Relaxed structures: Fm-3m Al(111) on Pm-3m ScRh3(111)

4 cells of Al(111) on 1 of ScRh3(111), with [01-1] along [10-1]; the film is strained by −2.2% and −2.2% in the plane and +1.9% along its normal. The learned potential PET-MAD placed the film on the substrate, for up to three pairs of terminations. DFT then relaxed up to 6 Å on each side of the interface, with the rest of the substrate held and the rest of the film rigid, and the same atoms of each slab alone.

The interface (Al24Rh18Sc6), relaxed in r2SCAN+rVV10:
48
Lattice="5.5025 0 0 -2.7513 4.7653 0 0 0 38.4" pbc="T T F"
Sc 2.754 1.59 6.715
Rh 0.002 1.598 6.801
Rh -1.369 3.971 6.798
Rh 1.371 3.97 6.798
Rh 1.388 0.804 8.957
Rh 4.114 0.802 8.959
Sc -0.002 3.181 8.993
Rh 2.75 3.162 8.958
Sc 0 0 11.2
Rh 2.751 0 11.2
Rh -1.376 2.383 11.2
Rh 1.376 2.383 11.2
Sc 2.749 1.59 13.413
Rh 0.001 1.6 13.455
Rh -1.359 3.962 13.451
Rh 1.366 3.964 13.455
Rh 1.401 0.809 15.652
Rh 4.098 0.811 15.652
Rh 2.752 3.148 15.652
Sc -0.001 3.178 15.774
Sc -0.002 0.002 17.647
Rh 2.75 0.031 18.069
Rh 1.405 2.367 18.063
Rh 4.1 2.369 18.068
Al 0.002 3.177 19.943
Al 1.381 0.802 20.066
Al 4.117 0.801 20.066
Al 2.748 3.17 20.066
Al -0.008 1.601 22.364
Al 2.743 1.595 22.388
Al -1.378 3.975 22.369
Al 1.363 3.975 22.364
Al 2.722 0.019 24.704
Al 5.474 0.019 24.704
Al 1.347 2.402 24.704
Al 4.098 2.402 24.704
Al 1.347 0.813 27.044
Al 4.098 0.813 27.044
Al -0.029 3.196 27.044
Al 2.722 3.196 27.044
Al -0.024 1.607 29.378
Al 2.727 1.607 29.378
Al -1.4 3.989 29.378
Al 1.352 3.989 29.378
Al 2.73 0.013 31.735
Al 5.481 0.013 31.735
Al 1.354 2.396 31.735
Al 4.105 2.396 31.735

The strained slab of Fm-3m Al(111) alone (Al24), relaxed in r2SCAN+rVV10:
24
Lattice="5.5025 0 0 -2.7513 4.7653 0 0 0 25.6" pbc="T T F"
Al 1.367 0.797 6.941
Al 4.119 0.797 6.941
Al -0.009 3.18 6.94
Al 2.742 3.181 6.942
Al 0.002 1.598 9.292
Al 2.754 1.598 9.291
Al -1.374 3.981 9.293
Al 1.377 3.98 9.291
Al -0.001 0.015 11.629
Al 2.75 0.015 11.629
Al -1.377 2.398 11.629
Al 1.374 2.398 11.629
Al 1.374 0.809 13.969
Al 4.125 0.809 13.969
Al -0.001 3.192 13.969
Al 2.75 3.192 13.969
Al 0.004 1.603 16.303
Al 2.755 1.603 16.303
Al -1.372 3.985 16.303
Al 1.379 3.985 16.303
Al 0.006 0.009 18.66
Al 2.757 0.009 18.66
Al -1.37 2.392 18.66
Al 1.382 2.392 18.66
